Relaxed point defects in Cu4AlGa3Te8 (C2)

Each is one defect in a periodic cell, named by the atoms that it adds and removes. Nearby atoms may have rearranged, and its site needn't be the most stable one. Unless it was free, the lattice is the bulk crystal's, which may come from another functional.

One interstitial H atom (Al3Cu12Ga9HTe24, charge -3), loosely relaxed in r2SCAN+rVV10:
49
Lattice="-4.2475 -5.9763 8.4912 4.2475 -5.9763 -8.4912 8.4921 0 8.4898" pbc="T T T"
Ga 4.225 -6.023 -4.278
Ga 2.102 -9.108 -2.155
Te 4.16 -4.441 -2.211
Cu 2.049 -2.978 -2.218
Te 6.063 -7.031 -0.065
Al 8.432 -5.974 -0.067
Te 2.102 -1.535 -0.079
Al 0.617 -5.676 -0.002
Cu 3.436 -5.538 -0.029
H 1.971 -4.729 -0.026
Cu 0.015 -0.051 -0.002
Te 2.213 -7.777 0.084
Ga 6.636 -8.884 1.862
Te 0.068 -10.517 2.054
Te 8.519 -4.468 2.106
Cu 6.35 -3.075 2.093
Te 4.385 -10.521 2.155
Cu 2.228 -9.167 2.24
Te 4.238 -4.507 2.193
Te -0.032 -4.45 2.245
Ga 2.141 -2.971 2.177
Te 6.392 -7.496 4.112
Te -1.942 -7.531 4.23
Te 2.177 -7.495 4.179
Te 10.545 -7.532 4.211
Cu 8.468 -6.033 4.156
Te 6.335 -1.623 4.223
Cu 0.11 -6.02 4.26
Te 2.201 -1.438 4.312
Ga 4.345 -5.834 4.58
Te 8.465 -4.486 6.211
Te 4.393 -10.406 6.304
Ga 2.14 -9.002 6.303
Cu 6.491 -8.874 6.257
Te 0.095 -4.519 6.337
Te 8.42 -10.582 6.378
Ga 6.261 -3.05 6.451
Cu 1.975 -2.741 6.511
Te 3.994 -4.279 6.833
Te 6.637 -7.383 8.338
Te 2.202 -7.54 8.516
Cu 4.401 -6.182 8.509
Al 0.028 -6.024 8.52
Te 6.381 -1.498 8.584
Ga 6.435 -8.908 10.449
Te 4.408 -4.76 10.62
Cu 6.31 -3.066 10.639
Ga 4.318 -6.16 12.75
Cu 0.098 -5.998 12.765

One interstitial H atom (Al3Cu12Ga9HTe24, charge -2, atomic moments summing to 0.7 μB), loosely relaxed in r2SCAN+rVV10:
49
Lattice="-4.2475 -5.9763 8.4912 4.2475 -5.9763 -8.4912 8.4921 0 8.4898" pbc="T T T"
Ga 4.267 -5.964 -4.224
Cu 2.092 -3.026 -2.274
Ga 2.216 -9.038 -2.096
Te 4.187 -4.447 -2.065
Te 1.85 -1.418 -0.338
Te 6.319 -7.457 -0.084
Te 2.17 -7.454 0.035
Cu 4.25 -5.959 -0.004
Al 8.474 -5.977 0.017
Al 0.039 -5.888 0.107
H 3.947 -1.428 1.742
Ga 2.528 -2.559 1.98
Te 0.086 -10.455 2.068
Ga 6.412 -8.956 2.106
Cu 2.142 -8.928 2.126
Te 4.372 -4.514 2.086
Cu 6.474 -3.064 2.093
Te 4.216 -10.405 2.246
Te 8.549 -4.529 2.21
Te 0.173 -4.363 2.193
Te 6.314 -1.512 4.147
Te 10.627 -7.53 4.211
Te -2.018 -7.426 4.237
Te 2.06 -7.438 4.193
Ga 4.274 -5.969 4.242
Cu 4.265 -11.916 4.329
Te 6.441 -7.471 4.293
Cu 8.552 -6.053 4.28
Cu 0.026 -5.851 4.288
Te 2.177 -1.436 4.403
Ga 2.143 -8.951 6.343
Te 8.519 -4.518 6.327
Ga 6.357 -2.989 6.331
Te 4.341 -10.424 6.387
Te 8.427 -10.391 6.353
Cu 6.392 -8.892 6.372
Te 4.173 -4.462 6.421
Cu 2.038 -3.057 6.37
Te 0.049 -4.628 6.552
Cu 8.34 -11.845 8.432
Te 6.378 -7.42 8.438
Te 2.246 -7.502 8.53
Cu 4.278 -5.946 8.483
Te 6.374 -1.509 8.534
Al -0.12 -6.337 8.912
Ga 6.421 -8.933 10.585
Te 4.363 -4.489 10.572
Cu 6.48 -3.048 10.611
Ga 4.253 -5.993 12.725
